Relaxed structures from a DFT study of these cases:
- a 2-atom Ag cluster on Si(111), with one H on each top Si atom
- a single Ag adatom on Si(111), with one H on each top Si atom
- a 3-atom Ag cluster on Si(111), with one H on each top Si atom
- a 4-atom Ag cluster on Si(111), with one H on each top Si atom
- a 5-atom Ag cluster on Si(111), with one H on each top Si atom
- a 6-atom Ag cluster on Si(111), with one H on each top Si atom

They can include metastable forms and reference structures, such as a clean host or a free molecule. Learned potentials proposed many of the starting structures, and made any amorphous part.

A slab (Ag6H18Si54), relaxed in r2SCAN+rVV10 with the first 27 atoms held:
78
Lattice="11.531 0 0 -5.7655 9.9861 0 0 0 28.5" pbc="T T F"
H 1.922 1.11 2
H 5.766 1.11 2
H 9.609 1.11 2
H 0 4.438 2
H 3.844 4.438 2
H 7.687 4.438 2
H -1.922 7.767 2
H 1.922 7.767 2
H 5.766 7.767 2
Si 1.922 1.11 3.496
Si 5.766 1.11 3.496
Si 9.609 1.11 3.496
Si 0 4.438 3.496
Si 3.844 4.438 3.496
Si 7.687 4.438 3.496
Si -1.922 7.767 3.496
Si 1.922 7.767 3.496
Si 5.766 7.767 3.496
Si 0 0 4.28
Si 3.844 0 4.28
Si 7.687 0 4.28
Si -1.922 3.329 4.28
Si 1.922 3.329 4.28
Si 5.766 3.329 4.28
Si -3.844 6.657 4.28
Si 0 6.657 4.28
Si 3.844 6.657 4.28
Si 3.843 0.007 6.616
Si 7.691 0 6.635
Si 1.919 3.338 6.642
Si 5.761 3.334 6.638
Si 9.609 3.325 6.636
Si -0.002 6.655 6.63
Si 3.837 6.653 6.646
Si 7.685 6.652 6.625
Si -5.765 9.984 6.634
Si 0 2.218 7.434
Si 3.837 2.217 7.423
Si 7.68 2.221 7.428
Si -1.928 5.549 7.419
Si 5.766 5.556 7.442
Si -3.835 8.873 7.396
Si -0.011 8.88 7.398
Si 3.843 8.874 7.441
Si 1.907 5.558 7.464
Si -3.833 8.883 9.743
Si -0.028 8.895 9.74
Si -0.004 2.209 9.794
Si 3.832 2.225 9.775
Si 7.674 2.219 9.784
Si -1.943 5.551 9.773
Si 1.904 5.557 9.845
Si 5.757 5.553 9.805
Si 3.843 8.89 9.806
Si 5.747 1.111 10.548
Si 3.835 4.436 10.549
Si -1.929 7.771 10.54
Si 1.887 7.813 10.535
Si 5.785 7.792 10.543
Si 1.918 1.097 10.557
Si 9.594 1.124 10.569
Si -0.039 4.429 10.552
Si 7.679 4.434 10.56
H 5.748 1.075 12.047
H 3.885 4.337 12.037
H -1.931 7.79 12.037
H 1.926 1.054 12.062
H 9.591 1.128 12.066
H -0.146 4.418 12.081
H 7.696 4.416 12.068
H 5.876 7.888 12.069
H 1.73 8.028 12.051
Ag 2.521 6.703 13.184
Ag 1.419 4.15 13.329
Ag 5.279 6.415 13.296
Ag 3.475 2.325 13.682
Ag 5.869 3.73 13.655
Ag 3.639 4.81 14.678

A slab (Ag6H18Si54), relaxed in r2SCAN+rVV10 with the first 27 atoms held:
78
Lattice="11.531 0 0 -5.7655 9.9861 0 0 0 28.5" pbc="T T F"
H 1.922 1.11 2
H 5.766 1.11 2
H 9.609 1.11 2
H 0 4.438 2
H 3.844 4.438 2
H 7.687 4.438 2
H -1.922 7.767 2
H 1.922 7.767 2
H 5.766 7.767 2
Si 1.922 1.11 3.496
Si 5.766 1.11 3.496
Si 9.609 1.11 3.496
Si 0 4.438 3.496
Si 3.844 4.438 3.496
Si 7.687 4.438 3.496
Si -1.922 7.767 3.496
Si 1.922 7.767 3.496
Si 5.766 7.767 3.496
Si 0 0 4.28
Si 3.844 0 4.28
Si 7.687 0 4.28
Si -1.922 3.329 4.28
Si 1.922 3.329 4.28
Si 5.766 3.329 4.28
Si -3.844 6.657 4.28
Si 0 6.657 4.28
Si 3.844 6.657 4.28
Si -0.001 0.007 6.633
Si 3.837 0.001 6.633
Si 7.69 0.013 6.635
Si 1.907 3.327 6.631
Si 5.765 3.331 6.639
Si 9.597 3.317 6.639
Si 0.004 6.646 6.62
Si -3.844 6.66 6.634
Si 3.844 6.671 6.634
Si -0.011 2.221 7.444
Si 3.831 2.23 7.416
Si -1.919 5.546 7.405
Si 1.927 5.549 7.423
Si 5.757 5.555 7.423
Si -3.852 8.879 7.434
Si 0 8.866 7.385
Si 3.843 8.891 7.435
Si 7.671 2.222 7.473
Si -1.913 5.547 9.749
Si -0.021 8.852 9.724
Si -0.054 2.2 9.804
Si 3.804 2.221 9.771
Si 1.909 5.532 9.784
Si 5.77 5.567 9.779
Si -3.854 8.883 9.794
Si 3.849 8.956 9.797
Si 7.711 2.205 9.853
Si 5.722 1.08 10.473
Si 3.851 4.445 10.54
Si 7.697 4.465 10.53
Si -1.933 7.759 10.537
Si 1.923 7.781 10.487
Si 1.886 1.12 10.56
Si -0.015 4.428 10.557
Si 5.738 7.785 10.557
Si 9.601 1.132 10.768
H 5.442 0.805 11.964
H 7.738 4.571 12.023
H 1.858 7.742 12.037
H -1.893 7.762 12.033
H 1.913 1.126 12.057
H -0.013 4.466 12.051
H 3.825 4.462 12.072
H 5.733 7.771 12.057
Ag 2.566 9.432 12.73
Ag 9.535 1.862 13.116
Ag 5.404 3.946 13.333
Ag 6.439 1.47 13.368
H -1.89 3.276 14.266
Ag 7.837 3.519 14.392
Ag 8.146 0.537 15.191

A slab (Ag6H18Si54), relaxed in r2SCAN+rVV10 with the first 27 atoms held:
78
Lattice="11.531 0 0 -5.7655 9.9861 0 0 0 28.5" pbc="T T F"
H 1.922 1.11 2
H 5.766 1.11 2
H 9.609 1.11 2
H 0 4.438 2
H 3.844 4.438 2
H 7.687 4.438 2
H -1.922 7.767 2
H 1.922 7.767 2
H 5.766 7.767 2
Si 1.922 1.11 3.496
Si 5.766 1.11 3.496
Si 9.609 1.11 3.496
Si 0 4.438 3.496
Si 3.844 4.438 3.496
Si 7.687 4.438 3.496
Si -1.922 7.767 3.496
Si 1.922 7.767 3.496
Si 5.766 7.767 3.496
Si 0 0 4.28
Si 3.844 0 4.28
Si 7.687 0 4.28
Si -1.922 3.329 4.28
Si 1.922 3.329 4.28
Si 5.766 3.329 4.28
Si -3.844 6.657 4.28
Si 0 6.657 4.28
Si 3.844 6.657 4.28
Si 7.688 0 6.647
Si 1.923 3.329 6.606
Si 5.771 3.324 6.629
Si 9.604 3.324 6.628
Si -3.843 6.657 6.63
Si 0.001 6.664 6.628
Si 3.843 6.664 6.629
Si -1.915 9.983 6.629
Si 5.759 9.983 6.629
Si 0.008 2.223 7.385
Si 3.837 2.223 7.387
Si 7.688 2.22 7.445
Si -1.918 5.545 7.405
Si 1.922 5.54 7.387
Si 5.762 5.546 7.405
Si -3.844 8.88 7.405
Si -0.001 8.876 7.445
Si 3.845 8.876 7.446
Si 0.013 2.227 9.722
Si 3.831 2.226 9.724
Si 1.922 5.534 9.724
Si 7.687 2.22 9.814
Si -1.91 5.541 9.755
Si 5.753 5.541 9.756
Si -3.845 8.89 9.756
Si -0.001 8.876 9.814
Si 3.844 8.876 9.815
Si 1.922 1.121 10.517
Si 5.731 1.129 10.513
Si 9.645 1.131 10.511
Si 0.009 4.433 10.516
Si 3.834 4.433 10.517
Si 7.687 4.461 10.519
Si 1.921 7.727 10.513
Si -1.942 7.755 10.518
Si 5.784 7.755 10.52
H 1.922 1.129 12.012
H 5.619 1.193 12.025
H 9.769 1.204 12.023
H 0.017 4.427 12.012
H 3.827 4.428 12.013
H 1.919 7.597 12.025
H 7.689 4.589 12.052
H -2.053 7.686 12.05
H 5.898 7.688 12.053
Ag 7.68 2.987 13.212
Ag -0.664 8.499 13.198
Ag 4.497 8.493 13.198
Ag 9.032 0.78 13.931
Ag 6.324 0.784 13.956
Ag 1.915 8.414 13.958

A slab (Ag6H18Si54), relaxed in r2SCAN+rVV10 with the first 27 atoms held:
78
Lattice="11.531 0 0 -5.7655 9.9861 0 0 0 28.5" pbc="T T F"
H 1.922 1.11 2
H 5.766 1.11 2
H 9.609 1.11 2
H 0 4.438 2
H 3.844 4.438 2
H 7.687 4.438 2
H -1.922 7.767 2
H 1.922 7.767 2
H 5.766 7.767 2
Si 1.922 1.11 3.496
Si 5.766 1.11 3.496
Si 9.609 1.11 3.496
Si 0 4.438 3.496
Si 3.844 4.438 3.496
Si 7.687 4.438 3.496
Si -1.922 7.767 3.496
Si 1.922 7.767 3.496
Si 5.766 7.767 3.496
Si 0 0 4.28
Si 3.844 0 4.28
Si 7.687 0 4.28
Si -1.922 3.329 4.28
Si 1.922 3.329 4.28
Si 5.766 3.329 4.28
Si -3.844 6.657 4.28
Si 0 6.657 4.28
Si 3.844 6.657 4.28
Si 7.687 0 6.61
Si -1.923 3.335 6.63
Si 1.922 3.329 6.631
Si 5.767 3.334 6.629
Si -3.844 6.657 6.645
Si -0.006 6.655 6.63
Si 3.849 6.655 6.629
Si -5.761 9.982 6.63
Si -1.927 9.982 6.63
Si -0.003 2.217 7.405
Si 3.846 2.217 7.405
Si 7.687 2.212 7.391
Si -1.922 5.548 7.441
Si 5.764 5.548 7.439
Si 1.921 5.552 7.405
Si -3.844 8.877 7.44
Si 0.006 8.881 7.39
Si 3.837 8.88 7.391
Si 7.687 2.207 9.732
Si 0.011 8.883 9.731
Si 3.833 8.883 9.732
Si -0.012 2.213 9.758
Si 3.855 2.213 9.758
Si -1.924 5.549 9.809
Si 5.765 5.548 9.805
Si 1.921 5.561 9.758
Si -3.844 8.877 9.807
Si 1.921 1.13 10.515
Si 5.773 1.105 10.52
Si 9.6 1.105 10.52
Si 0.015 4.429 10.516
Si 3.826 4.429 10.515
Si 7.685 4.404 10.514
Si -1.892 7.786 10.514
Si 1.921 7.778 10.52
Si 5.735 7.784 10.514
H 5.778 1.101 12.015
H 9.595 1.102 12.015
H 1.922 1.24 12.049
H 7.68 4.296 12.025
H 0.113 4.373 12.049
H 3.733 4.373 12.048
H -1.797 7.843 12.025
H 1.921 7.784 12.015
H 5.641 7.834 12.026
Ag -1.266 5.164 13.251
Ag 5.106 5.167 13.27
Ag -3.848 9.638 13.265
Ag 7.688 5.087 14.004
Ag -2.486 7.439 13.992
Ag 6.327 7.442 14.008

A slab (Ag6H18Si54), relaxed in r2SCAN+rVV10 with the first 27 atoms held:
78
Lattice="11.531 0 0 -5.7655 9.9861 0 0 0 28.5" pbc="T T F"
H 1.922 1.11 2
H 5.766 1.11 2
H 9.609 1.11 2
H 0 4.438 2
H 3.844 4.438 2
H 7.687 4.438 2
H -1.922 7.767 2
H 1.922 7.767 2
H 5.766 7.767 2
Si 1.922 1.11 3.496
Si 5.766 1.11 3.496
Si 9.609 1.11 3.496
Si 0 4.438 3.496
Si 3.844 4.438 3.496
Si 7.687 4.438 3.496
Si -1.922 7.767 3.496
Si 1.922 7.767 3.496
Si 5.766 7.767 3.496
Si 0 0 4.28
Si 3.844 0 4.28
Si 7.687 0 4.28
Si -1.922 3.329 4.28
Si 1.922 3.329 4.28
Si 5.766 3.329 4.28
Si -3.844 6.657 4.28
Si 0 6.657 4.28
Si 3.844 6.657 4.28
Si 3.849 0.002 6.632
Si 7.689 0.004 6.628
Si -1.917 3.331 6.639
Si 1.918 3.325 6.634
Si 5.77 3.328 6.628
Si -3.841 6.663 6.621
Si -0.004 6.655 6.634
Si 3.838 6.654 6.609
Si -5.759 9.985 6.621
Si 0 2.205 7.431
Si 3.846 2.223 7.417
Si 7.693 2.222 7.429
Si 1.925 5.549 7.407
Si -1.933 5.553 7.429
Si 5.763 5.556 7.378
Si -3.839 8.879 7.416
Si 0.006 8.875 7.418
Si 3.85 8.869 7.379
Si 5.75 5.567 9.714
Si 3.852 8.855 9.714
Si 0.004 2.21 9.793
Si 3.855 2.233 9.77
Si 7.684 2.217 9.79
Si 1.919 5.546 9.752
Si -1.928 5.555 9.79
Si -3.836 8.881 9.772
Si 0.017 8.879 9.771
Si 1.944 1.115 10.533
Si 5.763 1.108 10.546
Si 9.605 1.07 10.502
Si -0.002 4.438 10.503
Si 3.851 4.458 10.518
Si 7.651 4.455 10.5
Si -1.907 7.782 10.532
Si 1.942 7.762 10.519
Si 5.769 7.77 10.512
H 9.539 0.852 12.023
H 5.76 1.105 12.042
H 0.049 4.474 11.992
H 3.887 4.491 12.02
H 7.433 4.503 12.023
H 1.99 7.772 12.021
H 5.741 7.752 12.007
H 1.975 1.117 12.061
H -1.889 7.804 12.061
Ag -1.188 2.157 13.178
Ag -2.571 4.543 13.185
Ag 1.518 2.729 13.334
Ag -0.726 6.603 13.337
Ag 1.815 5.487 13.557
Ag -0.319 4.251 14.594

A slab (Ag6H18Si54), relaxed in r2SCAN+rVV10 with the first 27 atoms held:
78
Lattice="11.531 0 0 -5.7655 9.9861 0 0 0 28.5" pbc="T T F"
H 1.922 1.11 2
H 5.766 1.11 2
H 9.609 1.11 2
H 0 4.438 2
H 3.844 4.438 2
H 7.687 4.438 2
H -1.922 7.767 2
H 1.922 7.767 2
H 5.766 7.767 2
Si 1.922 1.11 3.496
Si 5.766 1.11 3.496
Si 9.609 1.11 3.496
Si 0 4.438 3.496
Si 3.844 4.438 3.496
Si 7.687 4.438 3.496
Si -1.922 7.767 3.496
Si 1.922 7.767 3.496
Si 5.766 7.767 3.496
Si 0 0 4.28
Si 3.844 0 4.28
Si 7.687 0 4.28
Si -1.922 3.329 4.28
Si 1.922 3.329 4.28
Si 5.766 3.329 4.28
Si -3.844 6.657 4.28
Si 0 6.657 4.28
Si 3.844 6.657 4.28
Si 0.001 0.002 6.62
Si 3.839 0 6.633
Si -1.915 3.326 6.621
Si 1.925 3.335 6.633
Si 5.766 3.336 6.629
Si -3.838 6.657 6.641
Si -0.006 6.654 6.637
Si 3.846 6.657 6.631
Si 1.917 9.981 6.61
Si 0.005 2.217 7.409
Si 3.847 2.222 7.413
Si 7.692 2.212 7.376
Si -1.922 5.53 7.437
Si 1.922 5.556 7.428
Si 5.769 5.554 7.433
Si -3.854 8.88 7.423
Si 0.002 8.88 7.406
Si 3.84 8.884 7.387
Si 7.691 2.198 9.711
Si 3.83 8.898 9.728
Si 0.011 2.212 9.761
Si 3.855 2.228 9.764
Si -1.921 5.532 9.806
Si 1.93 5.567 9.787
Si 5.759 5.555 9.796
Si -3.846 8.884 9.781
Si -0.008 8.881 9.752
Si 1.94 1.121 10.534
Si 5.777 1.114 10.515
Si 9.61 1.118 10.512
Si 0.022 4.427 10.528
Si 3.84 4.439 10.549
Si 7.673 4.397 10.505
Si -1.924 7.763 10.501
Si 1.921 7.799 10.529
Si 5.737 7.792 10.515
H 5.819 1.143 12.014
H 9.585 1.111 12.008
H 7.588 4.149 12.024
H 3.84 4.428 12.046
H -1.883 7.813 11.989
H 5.583 7.845 12.042
H 1.927 7.857 12.04
H 1.975 1.13 12.052
H 0.073 4.341 12.06
Ag 8.311 5.501 13.155
Ag -4.396 7.994 13.23
Ag -0.468 5.823 13.271
Ag -2.376 9.891 13.393
Ag 0.078 8.532 13.466
Ag -2.131 7.486 14.572

A slab (Ag6H18Si54), relaxed in r2SCAN+rVV10 with the first 27 atoms held:
78
Lattice="11.531 0 0 -5.7655 9.9861 0 0 0 28.5" pbc="T T F"
H 1.922 1.11 2
H 5.766 1.11 2
H 9.609 1.11 2
H 0 4.438 2
H 3.844 4.438 2
H 7.687 4.438 2
H -1.922 7.767 2
H 1.922 7.767 2
H 5.766 7.767 2
Si 1.922 1.11 3.496
Si 5.766 1.11 3.496
Si 9.609 1.11 3.496
Si 0 4.438 3.496
Si 3.844 4.438 3.496
Si 7.687 4.438 3.496
Si -1.922 7.767 3.496
Si 1.922 7.767 3.496
Si 5.766 7.767 3.496
Si 0 0 4.28
Si 3.844 0 4.28
Si 7.687 0 4.28
Si -1.922 3.329 4.28
Si 1.922 3.329 4.28
Si 5.766 3.329 4.28
Si -3.844 6.657 4.28
Si 0 6.657 4.28
Si 3.844 6.657 4.28
Si 0.003 0.006 6.628
Si 3.839 0 6.627
Si 7.694 0.01 6.63
Si 1.911 3.328 6.626
Si 5.769 3.328 6.632
Si 9.6 3.315 6.636
Si 0.007 6.644 6.613
Si -3.84 6.658 6.629
Si 3.848 6.667 6.628
Si -0.004 2.218 7.433
Si 3.837 2.227 7.4
Si -1.913 5.542 7.394
Si 1.933 5.547 7.409
Si 5.765 5.55 7.408
Si -3.846 8.876 7.421
Si 0.005 8.863 7.365
Si 3.85 8.886 7.421
Si 7.677 2.217 7.462
Si 3.817 2.217 9.75
Si -1.899 5.542 9.733
Si -0.012 8.846 9.696
Si -0.039 2.196 9.787
Si 7.723 2.194 9.839
Si 1.924 5.531 9.765
Si 5.784 5.557 9.758
Si -3.843 8.877 9.775
Si 3.86 8.941 9.778
Si 5.734 1.071 10.448
Si 1.903 1.113 10.534
Si 0.002 4.423 10.533
Si 3.867 4.438 10.513
Si 7.712 4.452 10.505
Si -1.918 7.752 10.508
Si 1.932 7.776 10.457
Si 5.755 7.773 10.53
Si 9.62 1.118 10.729
H 5.438 0.775 11.933
H 1.937 1.119 12.031
H 0.003 4.457 12.027
H 3.842 4.452 12.048
H 7.757 4.567 11.997
H 1.86 7.741 12.01
H -1.871 7.76 12.004
H 5.75 7.757 12.03
Ag 2.597 9.413 12.696
Ag 9.554 1.847 13.076
Ag 5.422 3.921 13.243
Ag 6.452 1.44 13.316
H -1.88 3.266 14.224
Ag 7.842 3.493 14.34
Ag 8.162 0.541 15.151

A slab (Ag6H18Si54), relaxed in PBEsol with the first 27 atoms held:
78
Lattice="11.531 0 0 -5.7655 9.9861 0 0 0 28.5" pbc="T T F"
H 1.922 1.11 2
H 5.766 1.11 2
H 9.609 1.11 2
H 0 4.438 2
H 3.844 4.438 2
H 7.687 4.438 2
H -1.922 7.767 2
H 1.922 7.767 2
H 5.766 7.767 2
Si 1.922 1.11 3.496
Si 5.766 1.11 3.496
Si 9.609 1.11 3.496
Si 0 4.438 3.496
Si 3.844 4.438 3.496
Si 7.687 4.438 3.496
Si -1.922 7.767 3.496
Si 1.922 7.767 3.496
Si 5.766 7.767 3.496
Si 0 0 4.28
Si 3.844 0 4.28
Si 7.687 0 4.28
Si -1.922 3.329 4.28
Si 1.922 3.329 4.28
Si 5.766 3.329 4.28
Si -3.844 6.657 4.28
Si 0 6.657 4.28
Si 3.844 6.657 4.28
Si 1.922 3.328 6.584
Si 5.784 3.318 6.627
Si 9.59 3.318 6.627
Si -3.844 6.657 6.623
Si -0.001 6.677 6.627
Si 3.844 6.677 6.627
Si -1.904 9.975 6.627
Si 5.748 9.975 6.627
Si 1.922 9.985 6.66
Si 0.008 2.223 7.341
Si 3.835 2.223 7.341
Si 1.922 5.538 7.342
Si -1.917 5.544 7.384
Si 5.76 5.544 7.384
Si -3.844 8.882 7.384
Si 7.687 2.21 7.49
Si 0.006 8.88 7.488
Si 3.838 8.88 7.488
Si 0.019 2.229 9.661
Si 3.824 2.23 9.661
Si -1.901 5.535 9.727
Si 1.922 5.524 9.662
Si 5.744 5.535 9.727
Si -3.843 8.9 9.727
Si 7.687 2.223 9.896
Si -0.006 8.873 9.892
Si 3.848 8.872 9.892
Si 1.921 1.131 10.476
Si 5.691 1.149 10.535
Si 9.682 1.149 10.536
Si 0.019 4.426 10.476
Si 3.824 4.426 10.477
Si 7.687 4.494 10.51
Si -1.971 7.737 10.511
Si 1.921 7.683 10.531
Si 5.814 7.738 10.511
H 1.921 1.156 11.982
H 5.299 1.362 12.024
H 10.073 1.363 12.025
H 0.039 4.413 11.983
H 3.804 4.414 11.983
H 1.92 7.255 12.025
H 7.687 4.758 12.058
H -2.204 7.601 12.058
H 6.046 7.604 12.058
Ag 7.683 2.982 12.764
Ag -0.669 8.472 12.78
Ag 4.502 8.469 12.773
Ag 6.344 0.761 13.487
Ag 9.024 0.761 13.482
Ag 1.917 8.429 13.521

A slab (Ag6H18Si54), relaxed in rev-vdW-DF2 with the first 27 atoms held:
78
Lattice="11.531 0 0 -5.7655 9.9861 0 0 0 28.5" pbc="T T F"
H 1.922 1.11 2
H 5.766 1.11 2
H 9.609 1.11 2
H 0 4.438 2
H 3.844 4.438 2
H 7.687 4.438 2
H -1.922 7.767 2
H 1.922 7.767 2
H 5.766 7.767 2
Si 1.922 1.11 3.496
Si 5.766 1.11 3.496
Si 9.609 1.11 3.496
Si 0 4.438 3.496
Si 3.844 4.438 3.496
Si 7.687 4.438 3.496
Si -1.922 7.767 3.496
Si 1.922 7.767 3.496
Si 5.766 7.767 3.496
Si 0 0 4.28
Si 3.844 0 4.28
Si 7.687 0 4.28
Si -1.922 3.329 4.28
Si 1.922 3.329 4.28
Si 5.766 3.329 4.28
Si -3.844 6.657 4.28
Si 0 6.657 4.28
Si 3.844 6.657 4.28
Si 7.687 0 6.646
Si 1.922 3.329 6.622
Si 5.769 3.326 6.637
Si 9.606 3.326 6.637
Si -3.844 6.657 6.64
Si 0.001 6.662 6.637
Si 3.843 6.662 6.637
Si -1.918 9.985 6.637
Si 5.762 9.985 6.637
Si 0.005 2.222 7.415
Si 3.839 2.222 7.415
Si 7.688 2.219 7.447
Si -1.919 5.546 7.428
Si 1.922 5.542 7.415
Si 5.763 5.546 7.428
Si -3.844 8.88 7.428
Si 0 8.876 7.448
Si 3.844 8.877 7.448
Si 0.007 2.223 9.766
Si 3.837 2.223 9.767
Si 7.688 2.217 9.812
Si -1.912 5.542 9.789
Si 1.922 5.54 9.766
Si 5.756 5.542 9.79
Si -3.844 8.887 9.79
Si 0.002 8.878 9.813
Si 3.842 8.878 9.813
Si 5.746 1.122 10.546
Si 9.629 1.122 10.547
Si 1.922 7.744 10.546
Si 1.922 1.119 10.558
Si 0.008 4.434 10.558
Si 3.836 4.434 10.558
Si 7.688 4.449 10.551
Si -1.931 7.761 10.551
Si 5.775 7.761 10.552
H 1.922 1.125 12.065
H 5.692 1.154 12.068
H 9.684 1.155 12.068
H 0.014 4.431 12.064
H 3.829 4.43 12.065
H 7.689 4.49 12.096
H -1.97 7.737 12.096
H 1.921 7.68 12.068
H 5.814 7.738 12.096
Ag 7.687 3.044 13.565
Ag -0.718 8.461 13.557
Ag 4.557 8.462 13.556
Ag 1.92 8.396 14.149
Ag 6.31 0.792 14.15
Ag 9.061 0.791 14.152

A slab (Ag6H18Si54), relaxed in PBEsol with the first 27 atoms held:
78
Lattice="11.531 0 0 -5.7655 9.9861 0 0 0 28.5" pbc="T T F"
H 1.922 1.11 2
H 5.766 1.11 2
H 9.609 1.11 2
H 0 4.438 2
H 3.844 4.438 2
H 7.687 4.438 2
H -1.922 7.767 2
H 1.922 7.767 2
H 5.766 7.767 2
Si 1.922 1.11 3.496
Si 5.766 1.11 3.496
Si 9.609 1.11 3.496
Si 0 4.438 3.496
Si 3.844 4.438 3.496
Si 7.687 4.438 3.496
Si -1.922 7.767 3.496
Si 1.922 7.767 3.496
Si 5.766 7.767 3.496
Si 0 0 4.28
Si 3.844 0 4.28
Si 7.687 0 4.28
Si -1.922 3.329 4.28
Si 1.922 3.329 4.28
Si 5.766 3.329 4.28
Si -3.844 6.657 4.28
Si 0 6.657 4.28
Si 3.844 6.657 4.28
Si 3.851 0.004 6.632
Si 7.689 0.005 6.627
Si -1.916 3.332 6.641
Si 1.914 3.32 6.631
Si 5.771 3.328 6.627
Si -3.842 6.666 6.619
Si -0.011 6.655 6.631
Si 3.84 6.655 6.601
Si -5.757 9.983 6.619
Si -0.003 2.2 7.435
Si 3.846 2.226 7.414
Si 7.694 2.223 7.427
Si 1.925 5.55 7.378
Si -1.94 5.555 7.434
Si 5.762 5.557 7.37
Si -3.837 8.88 7.416
Si 0.007 8.874 7.414
Si 3.85 8.868 7.37
Si 1.911 5.542 9.709
Si 5.747 5.571 9.704
Si 3.854 8.848 9.704
Si 0.003 2.205 9.804
Si 3.858 2.241 9.765
Si 7.681 2.216 9.788
Si -1.933 5.557 9.802
Si -3.829 8.885 9.772
Si 0.026 8.877 9.766
Si 1.953 1.121 10.535
Si 5.76 1.106 10.536
Si 9.596 1.062 10.505
Si 0 4.439 10.486
Si 3.838 4.47 10.503
Si 7.64 4.451 10.505
Si 1.946 7.746 10.503
Si -1.897 7.787 10.535
Si 5.774 7.772 10.501
H 9.478 0.723 12.037
H 5.758 1.105 12.044
H 0.142 4.527 11.994
H 3.831 4.526 12.022
H 7.288 4.519 12.038
H 1.991 7.71 12.022
H 5.739 7.751 12.008
H 2.004 1.097 12.091
H -1.891 7.84 12.091
Ag -1.217 2.141 12.885
Ag -2.598 4.532 12.888
Ag 1.484 2.684 13.123
Ag -0.776 6.6 13.129
Ag 1.772 5.461 13.354
Ag -0.372 4.221 14.317

A slab (Ag6H18Si54), relaxed in rev-vdW-DF2 with the first 27 atoms held:
78
Lattice="11.531 0 0 -5.7655 9.9861 0 0 0 28.5" pbc="T T F"
H 1.922 1.11 2
H 5.766 1.11 2
H 9.609 1.11 2
H 0 4.438 2
H 3.844 4.438 2
H 7.687 4.438 2
H -1.922 7.767 2
H 1.922 7.767 2
H 5.766 7.767 2
Si 1.922 1.11 3.496
Si 5.766 1.11 3.496
Si 9.609 1.11 3.496
Si 0 4.438 3.496
Si 3.844 4.438 3.496
Si 7.687 4.438 3.496
Si -1.922 7.767 3.496
Si 1.922 7.767 3.496
Si 5.766 7.767 3.496
Si 0 0 4.28
Si 3.844 0 4.28
Si 7.687 0 4.28
Si -1.922 3.329 4.28
Si 1.922 3.329 4.28
Si 5.766 3.329 4.28
Si -3.844 6.657 4.28
Si 0 6.657 4.28
Si 3.844 6.657 4.28
Si 0.008 0 6.632
Si 3.849 0.003 6.641
Si 7.688 0.003 6.636
Si -1.918 3.331 6.649
Si 1.916 3.325 6.643
Si 5.768 3.328 6.636
Si -3.84 6.664 6.632
Si -0.006 6.655 6.643
Si 3.835 6.652 6.617
Si 3.845 2.224 7.434
Si 7.691 2.221 7.443
Si 1.921 5.547 7.426
Si 5.762 5.558 7.393
Si -3.838 8.88 7.439
Si 0.005 8.876 7.435
Si 3.85 8.868 7.393
Si -0.003 2.207 7.454
Si -1.933 5.552 7.453
Si 5.747 5.568 9.736
Si 3.852 8.85 9.736
Si 0.004 2.215 9.828
Si 3.854 2.235 9.795
Si 7.681 2.215 9.811
Si 1.918 5.545 9.778
Si -1.924 5.553 9.826
Si -3.834 8.882 9.807
Si 0.019 8.877 9.795
Si 9.601 1.067 10.528
Si 7.647 4.453 10.527
Si 5.77 7.769 10.547
Si 1.945 1.118 10.573
Si 5.76 1.106 10.575
Si 0.001 4.44 10.561
Si 3.849 4.459 10.553
Si -1.903 7.782 10.572
Si 1.943 7.762 10.553
H 9.51 0.829 12.058
H 1.975 1.15 12.113
H 5.758 1.106 12.082
H 0.069 4.485 12.061
H 3.885 4.49 12.062
H 7.398 4.496 12.058
H -1.86 7.79 12.112
H 1.988 7.777 12.062
H 5.736 7.751 12.053
Ag 10.273 2.099 13.282
Ag 8.873 4.516 13.289
Ag 1.472 2.666 13.53
Ag -0.803 6.599 13.534
Ag 1.766 5.461 13.816
Ag -0.422 4.193 14.755
